Relaxed structures from a DFT study of the C49 ZrSi2(001) / 7.3 Cl atoms per nm² / C49 ZrSi2(001) junction

They can include metastable forms and reference structures, such as a clean host or a free molecule. Learned potentials proposed many of the starting structures, and made any amorphous part.

The stack (Cl6Si84Zr42), relaxed in r2SCAN under constraints:
132
Lattice="9.2654 0 0 2.6603 8.8753 0 0 0 42" pbc="T T F"
Si 5.342 1.677 6.5
Zr 2.526 1.88 6.5
Si 8.811 1.96 6.5
Si 3.141 4.636 6.5
Zr 9.59 4.838 6.5
Si 6.609 4.919 6.5
Si 10.204 7.594 6.5
Zr 7.388 7.797 6.5
Si 4.408 7.877 6.5
Zr 0 0 8.333
Si 6.449 0.202 8.333
Si 10.044 2.878 8.333
Zr 7.064 2.958 8.333
Si 4.247 3.161 8.333
Si 7.842 5.836 8.333
Zr 4.862 5.917 8.333
Si 2.045 6.119 8.333
Si 5.64 8.795 8.333
Si 5.342 1.677 10.166
Zr 2.526 1.88 10.166
Si 8.811 1.96 10.166
Si 3.141 4.636 10.166
Zr 9.59 4.838 10.166
Si 6.609 4.919 10.166
Si 10.204 7.594 10.166
Zr 7.388 7.797 10.166
Si 4.408 7.877 10.166
Zr 0.004 0.014 12.021
Si 6.447 0.202 11.981
Si 10.012 2.853 12.021
Zr 7.08 2.957 12.018
Si 4.243 3.166 11.976
Si 7.829 5.822 12.007
Zr 4.871 5.924 12.008
Si 2.048 6.112 11.98
Si 5.62 8.786 12.008
Zr 2.518 1.871 13.844
Si 3.141 4.628 13.841
Zr 9.58 4.831 13.849
Zr 7.369 7.784 13.818
Si 5.358 1.66 13.894
Si 8.788 1.938 13.892
Si 6.62 4.895 13.851
Si 10.194 7.614 13.911
Si 4.389 7.895 13.858
Si 6.43 0.206 15.536
Si 4.194 3.228 15.611
Si 2.104 6.035 15.602
Si 10.031 2.863 15.698
Si 7.772 5.818 15.705
Zr 4.902 5.945 15.651
Si 5.602 8.737 15.707
Zr 0.03 0.016 15.787
Zr 7.096 2.981 15.765
Si 3.087 4.585 17.377
Zr 2.498 1.824 17.548
Zr 9.534 4.83 17.542
Zr 7.491 7.885 17.5
Si 8.977 2.092 17.624
Si 6.766 5.047 17.704
Si 4.593 7.968 17.722
Cl 10.031 7.406 18.144
Cl 5.071 1.535 18.234
Si 4.71 5.77 18.642
Cl 2.296 1.936 20.104
Cl 9.491 4.721 20.111
Cl 7.303 7.663 20.107
Si 7.482 0.99 21.508
Si 5.216 4.07 21.475
Cl 4.726 8.192 22.227
Si 5.43 1.853 22.336
Si 3.201 4.774 22.463
Si 10.286 7.717 22.453
Zr 2.57 1.984 22.648
Zr 9.694 4.993 22.641
Zr 7.44 7.922 22.632
Si 9.058 2.229 22.785
Si 6.861 5.193 22.771
Zr 2.908 6.844 24.346
Si 4.398 1.056 24.413
Si 7.917 3.682 24.414
Si 2.161 3.964 24.442
Si 9.207 6.955 24.439
Zr 7.268 0.909 24.491
Zr 5.081 3.852 24.492
Si 0.782 0.82 24.576
Si 5.798 6.538 24.57
Si 4.626 8.121 26.237
Si 5.535 1.905 26.316
Zr 2.593 2.014 26.312
Si 9.028 2.2 26.342
Si 3.336 4.899 26.282
Zr 9.64 4.959 26.294
Si 6.82 5.165 26.34
Si 10.434 7.811 26.282
Zr 7.46 7.928 26.312
Si 0.848 0.725 28.15
Zr 7.292 0.9 28.138
Si 4.32 0.998 28.149
Zr 5.079 3.873 28.138
Si 2.129 3.973 28.139
Si 5.72 6.627 28.149
Zr 2.892 6.83 28.123
Si 9.2 6.92 28.139
Si 7.912 3.673 28.169
Si 5.551 1.915 29.984
Zr 2.571 1.995 29.984
Si 9.02 2.198 29.984
Si 3.349 4.873 29.984
Zr 9.634 4.954 29.984
Si 6.818 5.156 29.984
Si 10.413 7.831 29.984
Zr 7.433 7.912 29.984
Si 4.616 8.115 29.984
Si 0.849 0.714 31.817
Zr 7.298 0.917 31.817
Si 4.318 0.997 31.817
Si 7.913 3.673 31.817
Zr 5.097 3.875 31.817
Si 2.117 3.956 31.817
Si 5.711 6.631 31.817
Zr 2.895 6.834 31.817
Si 9.18 6.914 31.817
Si 5.551 1.915 33.65
Zr 2.571 1.995 33.65
Si 9.02 2.198 33.65
Si 3.349 4.873 33.65
Zr 9.634 4.954 33.65
Si 6.818 5.156 33.65
Si 10.413 7.831 33.65
Zr 7.433 7.912 33.65
Si 4.616 8.115 33.65

One of the parted halves (Cl6Si44Zr23), relaxed in r2SCAN with the first 27 atoms held:
73
Lattice="9.2654 0 0 2.6603 8.8753 0 0 0 42" pbc="T T F"
Si 1.085 0.933 31.349
Zr 7.37 1.013 31.349
Si 4.554 1.216 31.349
Si 8.149 3.891 31.349
Zr 5.169 3.972 31.349
Si 2.352 4.174 31.349
Si 5.947 6.849 31.349
Zr 2.967 6.93 31.349
Si 9.416 7.133 31.349
Si 9.118 0.015 33.182
Si 3.447 2.691 33.182
Zr 9.896 2.893 33.182
Si 6.916 2.974 33.182
Si 10.511 5.649 33.182
Si 4.714 5.932 33.182
Zr 7.695 5.852 33.182
Si 8.309 8.608 33.182
Zr 5.493 8.81 33.182
Si 1.085 0.933 35.015
Zr 7.37 1.013 35.015
Si 4.554 1.216 35.015
Si 8.149 3.891 35.015
Zr 5.169 3.972 35.015
Si 2.352 4.174 35.015
Si 5.947 6.849 35.015
Zr 2.967 6.93 35.015
Si 9.416 7.133 35.015
Cl 7.135 5.472 19.54
Cl 9.526 3.225 19.584
Cl 6.032 8.649 20.59
Zr 7.87 3.618 21.242
Zr 5.606 6.45 21.32
Cl 7.296 1.172 21.354
Cl 5.144 3.81 21.381
Cl 3.118 6.701 21.362
Si 10.096 2.972 22.926
Si 7.845 5.959 22.941
Si 1.032 0.795 23.813
Si 5.869 6.879 23.908
Zr 7.387 1.088 23.959
Si 8.103 3.815 23.973
Zr 5.251 3.98 24.024
Zr 3.062 6.974 23.976
Si 4.579 1.242 24.111
Si 2.452 4.221 24.095
Si 9.512 7.216 24.065
Si 10.535 5.668 25.749
Si 9.151 0.071 25.783
Si 3.472 2.707 25.777
Si 6.892 2.942 25.847
Zr 7.691 5.842 25.838
Si 4.732 5.922 25.803
Si 8.336 8.631 25.762
Zr 5.492 8.835 25.794
Zr 9.892 2.886 25.856
Zr 2.977 6.947 27.649
Si 5.931 6.855 27.647
Si 1.073 0.912 27.667
Zr 7.393 1.007 27.684
Si 4.561 1.22 27.701
Si 8.139 3.886 27.666
Zr 5.172 3.99 27.689
Si 2.362 4.178 27.698
Si 9.418 7.142 27.685
Si 9.123 0.014 29.515
Si 3.449 2.693 29.507
Zr 9.887 2.888 29.488
Si 6.922 2.974 29.512
Si 10.512 5.656 29.497
Zr 7.682 5.845 29.486
Si 4.718 5.942 29.507
Si 8.313 8.609 29.503
Zr 5.485 8.802 29.494

One of the parted halves (ClSi44Zr21), relaxed in r2SCAN with the first 27 atoms held:
66
Lattice="9.2654 0 0 2.6603 8.8753 0 0 0 42" pbc="T T F"
Si 5.342 1.677 6.5
Zr 2.526 1.88 6.5
Si 8.811 1.96 6.5
Si 3.141 4.636 6.5
Zr 9.59 4.838 6.5
Si 6.609 4.919 6.5
Si 10.204 7.594 6.5
Zr 7.388 7.797 6.5
Si 4.408 7.877 6.5
Zr 0 0 8.333
Si 6.449 0.202 8.333
Si 10.044 2.878 8.333
Zr 7.064 2.958 8.333
Si 4.247 3.161 8.333
Si 7.842 5.836 8.333
Zr 4.862 5.917 8.333
Si 2.045 6.119 8.333
Si 5.64 8.795 8.333
Si 5.342 1.677 10.166
Zr 2.526 1.88 10.166
Si 8.811 1.96 10.166
Si 3.141 4.636 10.166
Zr 9.59 4.838 10.166
Si 6.609 4.919 10.166
Si 10.204 7.594 10.166
Zr 7.388 7.797 10.166
Si 4.408 7.877 10.166
Zr 0.012 0.009 12.008
Si 6.448 0.204 12.011
Si 10.041 2.873 12.009
Zr 7.079 2.959 12.022
Si 4.244 3.158 12.03
Si 7.844 5.839 12
Zr 4.867 5.931 12.022
Si 2.046 6.117 12.011
Si 5.634 8.796 12.009
Si 5.344 1.669 13.831
Si 3.134 4.639 13.83
Zr 9.579 4.825 13.838
Si 6.62 4.927 13.842
Si 10.215 7.6 13.834
Zr 7.371 7.792 13.838
Zr 2.516 1.873 13.882
Si 8.835 1.961 13.856
Si 4.416 7.901 13.856
Zr 0.024 0.019 15.75
Si 6.452 0.186 15.733
Si 10.007 2.874 15.71
Zr 7.08 2.974 15.674
Si 7.794 5.801 15.704
Zr 4.879 5.93 15.674
Si 2.03 6.13 15.732
Si 5.626 8.762 15.711
Si 4.242 3.159 15.799
Si 5.332 1.599 17.425
Si 3.061 4.649 17.425
Zr 9.531 4.841 17.44
Si 10.154 7.557 17.406
Zr 7.373 7.742 17.441
Zr 2.476 1.843 17.638
Si 8.956 2.027 17.665
Si 4.512 7.997 17.666
Si 6.744 5.021 17.814
Si 6.967 2.83 18.649
Si 4.709 5.861 18.65
Cl 2.648 1.974 20.033

One of the parted halves (Cl5Si44Zr23), relaxed in r2SCAN with the first 27 atoms held:
72
Lattice="9.2654 0 0 2.6603 8.8753 0 0 0 42" pbc="T T F"
Si 1.085 0.933 31.349
Zr 7.37 1.013 31.349
Si 4.554 1.216 31.349
Si 8.149 3.891 31.349
Zr 5.169 3.972 31.349
Si 2.352 4.174 31.349
Si 5.947 6.849 31.349
Zr 2.967 6.93 31.349
Si 9.416 7.133 31.349
Si 9.118 0.015 33.182
Si 3.447 2.691 33.182
Zr 9.896 2.893 33.182
Si 6.916 2.974 33.182
Si 10.511 5.649 33.182
Si 4.714 5.932 33.182
Zr 7.695 5.852 33.182
Si 8.309 8.608 33.182
Zr 5.493 8.81 33.182
Si 1.085 0.933 35.015
Zr 7.37 1.013 35.015
Si 4.554 1.216 35.015
Si 8.149 3.891 35.015
Zr 5.169 3.972 35.015
Si 2.352 4.174 35.015
Si 5.947 6.849 35.015
Zr 2.967 6.93 35.015
Si 9.416 7.133 35.015
Cl 7.309 5.232 19.533
Cl 6.139 8.441 20.39
Cl 5.016 3.735 21.346
Zr 5.647 6.32 21.319
Cl 3.148 6.691 21.347
Cl 7.299 1.191 21.357
Zr 7.682 3.679 21.465
Si 10.034 2.963 22.866
Si 7.817 5.958 22.973
Si 1.026 0.787 23.805
Si 5.858 6.897 23.898
Zr 7.388 1.074 23.977
Si 8.095 3.836 24.042
Zr 5.263 3.983 24.003
Zr 3.053 6.958 23.969
Si 4.587 1.231 24.101
Si 2.422 4.208 24.084
Si 9.509 7.215 24.082
Si 10.533 5.667 25.75
Si 9.155 0.066 25.779
Si 3.467 2.697 25.763
Si 4.736 5.915 25.799
Si 8.335 8.634 25.773
Zr 5.488 8.829 25.788
Si 6.862 2.927 25.86
Zr 9.9 2.874 25.85
Zr 7.684 5.855 25.852
Zr 2.978 6.941 27.643
Si 1.076 0.911 27.667
Zr 7.394 1.005 27.686
Si 4.559 1.218 27.698
Si 8.141 3.88 27.663
Zr 5.17 3.989 27.689
Si 2.36 4.173 27.694
Si 5.921 6.857 27.65
Si 9.421 7.142 27.693
Si 9.126 0.012 29.514
Si 3.448 2.694 29.507
Zr 9.886 2.885 29.489
Si 6.924 2.975 29.512
Si 10.512 5.654 29.498
Zr 7.683 5.844 29.483
Si 4.716 5.942 29.509
Si 8.313 8.609 29.505
Zr 5.484 8.801 29.494

One of the parted halves (Si44Zr21), relaxed in r2SCAN with the first 27 atoms held:
65
Lattice="9.2654 0 0 2.6603 8.8753 0 0 0 42" pbc="T T F"
Si 5.342 1.677 6.5
Zr 2.526 1.88 6.5
Si 8.811 1.96 6.5
Si 3.141 4.636 6.5
Zr 9.59 4.838 6.5
Si 6.609 4.919 6.5
Si 10.204 7.594 6.5
Zr 7.388 7.797 6.5
Si 4.408 7.877 6.5
Zr 0 0 8.333
Si 6.449 0.202 8.333
Si 10.044 2.878 8.333
Zr 7.064 2.958 8.333
Si 4.247 3.161 8.333
Si 7.842 5.836 8.333
Zr 4.862 5.917 8.333
Si 2.045 6.119 8.333
Si 5.64 8.795 8.333
Si 5.342 1.677 10.166
Zr 2.526 1.88 10.166
Si 8.811 1.96 10.166
Si 3.141 4.636 10.166
Zr 9.59 4.838 10.166
Si 6.609 4.919 10.166
Si 10.204 7.594 10.166
Zr 7.388 7.797 10.166
Si 4.408 7.877 10.166
Zr 0.01 0.008 12.008
Si 6.447 0.201 12.017
Si 10.033 2.873 12.007
Zr 7.075 2.959 12.026
Si 4.245 3.16 12.02
Si 7.839 5.835 12.001
Zr 4.866 5.928 12.026
Si 2.043 6.118 12.017
Si 5.632 8.788 12.007
Si 5.343 1.671 13.834
Si 3.135 4.638 13.833
Zr 9.576 4.824 13.838
Si 6.614 4.923 13.845
Si 10.211 7.598 13.844
Zr 7.37 7.789 13.838
Zr 2.515 1.872 13.857
Si 8.823 1.95 13.859
Si 4.402 7.892 13.859
Si 9.997 2.873 15.692
Zr 7.068 2.969 15.682
Si 7.779 5.79 15.71
Zr 4.872 5.92 15.682
Si 5.622 8.752 15.692
Zr 0.015 0.012 15.758
Si 6.441 0.189 15.752
Si 4.246 3.161 15.76
Si 2.03 6.118 15.752
Si 5.287 1.616 17.45
Zr 2.469 1.838 17.417
Si 3.065 4.601 17.449
Zr 9.527 4.837 17.435
Si 10.151 7.555 17.417
Zr 7.368 7.738 17.436
Si 8.993 2.033 17.703
Si 4.528 8.031 17.703
Si 6.737 5.014 17.832
Si 6.974 2.81 18.646
Si 4.694 5.873 18.646

One of the parted halves (Cl6Si44Zr23), relaxed in r2SCAN with the first 27 atoms held:
73
Lattice="9.2654 0 0 2.6603 8.8753 0 0 0 42" pbc="T T F"
Si 1.085 0.933 31.349
Zr 7.37 1.013 31.349
Si 4.554 1.216 31.349
Si 8.149 3.891 31.349
Zr 5.169 3.972 31.349
Si 2.352 4.174 31.349
Si 5.947 6.849 31.349
Zr 2.967 6.93 31.349
Si 9.416 7.133 31.349
Si 9.118 0.015 33.182
Si 3.447 2.691 33.182
Zr 9.896 2.893 33.182
Si 6.916 2.974 33.182
Si 10.511 5.649 33.182
Si 4.714 5.932 33.182
Zr 7.695 5.852 33.182
Si 8.309 8.608 33.182
Zr 5.493 8.81 33.182
Si 1.085 0.933 35.015
Zr 7.37 1.013 35.015
Si 4.554 1.216 35.015
Si 8.149 3.891 35.015
Zr 5.169 3.972 35.015
Si 2.352 4.174 35.015
Si 5.947 6.849 35.015
Zr 2.967 6.93 35.015
Si 9.416 7.133 35.015
Cl 7.132 5.472 19.54
Cl 9.525 3.23 19.584
Cl 6.033 8.649 20.593
Zr 7.869 3.62 21.242
Zr 5.606 6.45 21.321
Cl 7.297 1.173 21.354
Cl 5.143 3.809 21.381
Cl 3.118 6.702 21.361
Si 10.096 2.972 22.925
Si 7.844 5.959 22.941
Si 1.032 0.795 23.813
Si 5.869 6.879 23.908
Zr 7.387 1.087 23.959
Si 8.103 3.815 23.973
Zr 5.251 3.98 24.023
Zr 3.062 6.974 23.976
Si 4.579 1.241 24.111
Si 2.451 4.221 24.094
Si 9.512 7.215 24.065
Si 10.534 5.668 25.749
Si 9.151 0.071 25.783
Si 3.471 2.706 25.776
Si 6.891 2.942 25.847
Zr 7.691 5.842 25.838
Si 4.731 5.922 25.803
Si 8.336 8.631 25.762
Zr 5.492 8.834 25.794
Zr 9.892 2.886 25.856
Zr 2.977 6.947 27.649
Si 5.931 6.855 27.647
Si 1.072 0.911 27.667
Zr 7.393 1.007 27.684
Si 4.56 1.22 27.702
Si 8.139 3.886 27.666
Zr 5.172 3.99 27.689
Si 2.362 4.178 27.698
Si 9.417 7.142 27.685
Si 9.123 0.014 29.515
Si 3.449 2.693 29.507
Zr 9.887 2.888 29.488
Si 6.922 2.974 29.512
Si 10.512 5.656 29.497
Zr 7.682 5.845 29.486
Si 4.718 5.942 29.507
Si 8.313 8.609 29.503
Zr 5.485 8.802 29.494

One of the parted halves (Cl6Si44Zr23), relaxed in r2SCAN with the first 27 atoms held:
73
Lattice="9.2654 0 0 2.6603 8.8753 0 0 0 42" pbc="T T F"
Si 5.342 1.677 6.5
Zr 2.526 1.88 6.5
Si 8.811 1.96 6.5
Si 3.141 4.636 6.5
Zr 9.59 4.838 6.5
Si 6.609 4.919 6.5
Si 10.204 7.594 6.5
Zr 7.388 7.797 6.5
Si 4.408 7.877 6.5
Zr 0 0 8.333
Si 6.449 0.202 8.333
Si 10.044 2.878 8.333
Zr 7.064 2.958 8.333
Si 4.247 3.161 8.333
Si 7.842 5.836 8.333
Zr 4.862 5.917 8.333
Si 2.045 6.119 8.333
Si 5.64 8.795 8.333
Si 5.342 1.677 10.166
Zr 2.526 1.88 10.166
Si 8.811 1.96 10.166
Si 3.141 4.636 10.166
Zr 9.59 4.838 10.166
Si 6.609 4.919 10.166
Si 10.204 7.594 10.166
Zr 7.388 7.797 10.166
Si 4.408 7.877 10.166
Zr 0.008 0.008 12.021
Si 6.445 0.201 12.013
Si 10.04 2.868 12.008
Zr 7.076 2.965 12.029
Si 4.246 3.154 12.019
Si 7.836 5.836 12.003
Zr 4.87 5.922 12.027
Si 2.044 6.117 12.008
Si 5.635 8.796 12
Si 5.34 1.668 13.83
Si 3.13 4.632 13.817
Zr 9.586 4.82 13.826
Si 6.619 4.924 13.849
Si 10.197 7.59 13.813
Zr 7.365 7.803 13.831
Si 4.42 7.898 13.847
Zr 2.516 1.863 13.866
Si 8.827 1.954 13.868
Si 10.026 2.888 15.712
Zr 7.066 2.968 15.677
Zr 4.866 5.924 15.659
Si 7.867 5.868 15.668
Si 2.021 6.103 15.739
Si 5.606 8.739 15.732
Zr 2.661 8.851 15.721
Si 6.422 0.179 15.753
Si 4.223 3.142 15.766
Si 5.246 1.595 17.449
Si 3.041 4.589 17.421
Si 10.18 7.57 17.405
Zr 2.431 1.836 17.539
Zr 9.506 4.83 17.492
Si 6.654 4.996 17.542
Si 8.888 1.929 17.606
Zr 7.371 7.723 17.556
Si 4.46 8.014 17.703
Si 6.914 2.851 18.573
Si 4.661 5.838 18.591
Cl 9.615 5 20.135
Cl 2.373 2.109 20.153
Zr 9.151 2.359 20.193
Cl 7.464 7.638 20.159
Zr 6.891 5.191 20.272
Cl 8.734 0.158 20.921
Cl 5.242 5.593 21.936
Cl 7.621 3.333 21.971

One of the parted halves (Si44Zr21), relaxed in r2SCAN with the first 27 atoms held:
65
Lattice="9.2654 0 0 2.6603 8.8753 0 0 0 42" pbc="T T F"
Si 1.085 0.933 31.349
Zr 7.37 1.013 31.349
Si 4.554 1.216 31.349
Si 8.149 3.891 31.349
Zr 5.169 3.972 31.349
Si 2.352 4.174 31.349
Si 5.947 6.849 31.349
Zr 2.967 6.93 31.349
Si 9.416 7.133 31.349
Si 9.118 0.015 33.182
Si 3.447 2.691 33.182
Zr 9.896 2.893 33.182
Si 6.916 2.974 33.182
Si 10.511 5.649 33.182
Si 4.714 5.932 33.182
Zr 7.695 5.852 33.182
Si 8.309 8.608 33.182
Zr 5.493 8.81 33.182
Si 1.085 0.933 35.015
Zr 7.37 1.013 35.015
Si 4.554 1.216 35.015
Si 8.149 3.891 35.015
Zr 5.169 3.972 35.015
Si 2.352 4.174 35.015
Si 5.947 6.849 35.015
Zr 2.967 6.93 35.015
Si 9.416 7.133 35.015
Si 10.064 2.937 22.868
Si 7.785 6 22.869
Si 8.022 3.796 23.685
Si 0.964 0.778 23.812
Si 5.766 6.777 23.812
Zr 7.39 1.073 24.078
Si 4.607 1.254 24.1
Zr 5.233 3.971 24.079
Si 2.428 4.208 24.067
Zr 3.024 6.971 24.098
Si 9.471 7.194 24.066
Si 9.135 0.058 25.822
Si 3.464 2.692 25.763
Zr 9.886 2.89 25.834
Si 6.98 3.02 25.805
Si 10.513 5.649 25.755
Zr 7.69 5.841 25.835
Si 4.762 5.936 25.823
Si 8.317 8.621 25.763
Zr 5.477 8.797 25.757
Si 1.09 0.918 27.656
Zr 7.388 1.021 27.677
Si 4.547 1.212 27.671
Si 8.144 3.888 27.671
Zr 5.183 3.986 27.677
Si 2.358 4.172 27.683
Zr 2.978 6.938 27.657
Si 5.935 6.86 27.656
Si 9.415 7.139 27.681
Si 9.126 0.022 29.508
Si 3.45 2.692 29.499
Zr 9.892 2.882 29.489
Si 6.919 2.975 29.514
Si 10.513 5.65 29.495
Si 4.725 5.937 29.508
Zr 7.683 5.851 29.49
Si 8.311 8.608 29.498
Zr 5.482 8.801 29.507

One of the parted halves (ClSi44Zr21), relaxed in r2SCAN with the first 27 atoms held:
66
Lattice="9.2654 0 0 2.6603 8.8753 0 0 0 42" pbc="T T F"
Si 5.342 1.677 6.5
Zr 2.526 1.88 6.5
Si 8.811 1.96 6.5
Si 3.141 4.636 6.5
Zr 9.59 4.838 6.5
Si 6.609 4.919 6.5
Si 10.204 7.594 6.5
Zr 7.388 7.797 6.5
Si 4.408 7.877 6.5
Zr 0 0 8.333
Si 6.449 0.202 8.333
Si 10.044 2.878 8.333
Zr 7.064 2.958 8.333
Si 4.247 3.161 8.333
Si 7.842 5.836 8.333
Zr 4.862 5.917 8.333
Si 2.045 6.119 8.333
Si 5.64 8.795 8.333
Si 5.342 1.677 10.166
Zr 2.526 1.88 10.166
Si 8.811 1.96 10.166
Si 3.141 4.636 10.166
Zr 9.59 4.838 10.166
Si 6.609 4.919 10.166
Si 10.204 7.594 10.166
Zr 7.388 7.797 10.166
Si 4.408 7.877 10.166
Zr 0.013 0.007 12.005
Si 6.448 0.204 12.023
Si 10.036 2.875 12.008
Zr 7.076 2.962 12.024
Si 4.248 3.158 12.02
Si 7.843 5.844 12.002
Zr 4.868 5.93 12.029
Si 2.042 6.121 12.015
Si 5.638 8.789 12.008
Si 5.346 1.671 13.834
Si 3.135 4.637 13.822
Zr 9.575 4.828 13.84
Si 6.635 4.939 13.847
Si 10.21 7.597 13.843
Zr 7.374 7.791 13.844
Zr 2.516 1.868 13.866
Si 8.824 1.95 13.857
Si 4.419 7.903 13.86
Zr 0.021 0.01 15.742
Si 9.999 2.878 15.692
Zr 7.074 2.978 15.674
Si 4.243 3.171 15.745
Si 7.783 5.827 15.739
Zr 4.88 5.931 15.673
Si 2.033 6.11 15.724
Si 5.64 8.735 15.726
Si 6.441 0.185 15.79
Si 5.29 1.665 17.42
Zr 2.466 1.842 17.423
Si 3.076 4.607 17.438
Zr 9.539 4.833 17.44
Si 10.215 7.525 17.417
Si 8.994 2.026 17.699
Zr 7.384 7.781 17.675
Si 4.489 8.028 17.702
Si 6.734 5.006 17.799
Si 6.985 2.808 18.641
Si 4.697 5.87 18.639
Cl 7.531 8.007 20.068

One of the parted halves (Cl5Si44Zr23), relaxed in r2SCAN with the first 27 atoms held:
72
Lattice="9.2654 0 0 2.6603 8.8753 0 0 0 42" pbc="T T F"
Si 1.085 0.933 31.349
Zr 7.37 1.013 31.349
Si 4.554 1.216 31.349
Si 8.149 3.891 31.349
Zr 5.169 3.972 31.349
Si 2.352 4.174 31.349
Si 5.947 6.849 31.349
Zr 2.967 6.93 31.349
Si 9.416 7.133 31.349
Si 9.118 0.015 33.182
Si 3.447 2.691 33.182
Zr 9.896 2.893 33.182
Si 6.916 2.974 33.182
Si 10.511 5.649 33.182
Si 4.714 5.932 33.182
Zr 7.695 5.852 33.182
Si 8.309 8.608 33.182
Zr 5.493 8.81 33.182
Si 1.085 0.933 35.015
Zr 7.37 1.013 35.015
Si 4.554 1.216 35.015
Si 8.149 3.891 35.015
Zr 5.169 3.972 35.015
Si 2.352 4.174 35.015
Si 5.947 6.849 35.015
Zr 2.967 6.93 35.015
Si 9.416 7.133 35.015
Cl 7.303 5.232 19.529
Cl 6.143 8.448 20.397
Cl 5.017 3.735 21.347
Zr 5.646 6.323 21.317
Cl 3.148 6.689 21.348
Cl 7.301 1.19 21.354
Zr 7.68 3.679 21.464
Si 10.033 2.962 22.867
Si 7.817 5.958 22.971
Si 1.027 0.788 23.804
Si 5.857 6.897 23.896
Zr 7.388 1.075 23.975
Si 8.093 3.836 24.041
Zr 5.262 3.985 24.003
Zr 3.051 6.96 23.968
Si 4.586 1.234 24.1
Si 2.421 4.209 24.084
Si 9.508 7.215 24.082
Si 10.533 5.668 25.749
Si 9.154 0.067 25.777
Si 3.466 2.699 25.763
Si 4.735 5.918 25.798
Si 8.334 8.636 25.772
Zr 5.488 8.83 25.787
Si 6.861 2.928 25.86
Zr 9.899 2.876 25.85
Zr 7.682 5.856 25.851
Zr 2.977 6.942 27.643
Si 5.92 6.858 27.65
Si 1.076 0.912 27.666
Zr 7.394 1.006 27.685
Si 4.56 1.219 27.698
Si 8.141 3.881 27.662
Zr 5.169 3.99 27.688
Si 2.359 4.174 27.694
Si 9.421 7.143 27.692
Si 9.126 0.013 29.514
Si 3.448 2.695 29.507
Zr 9.887 2.886 29.489
Si 6.924 2.976 29.511
Si 10.512 5.655 29.498
Zr 7.683 5.845 29.482
Si 4.716 5.942 29.509
Si 8.312 8.61 29.505
Zr 5.484 8.802 29.494
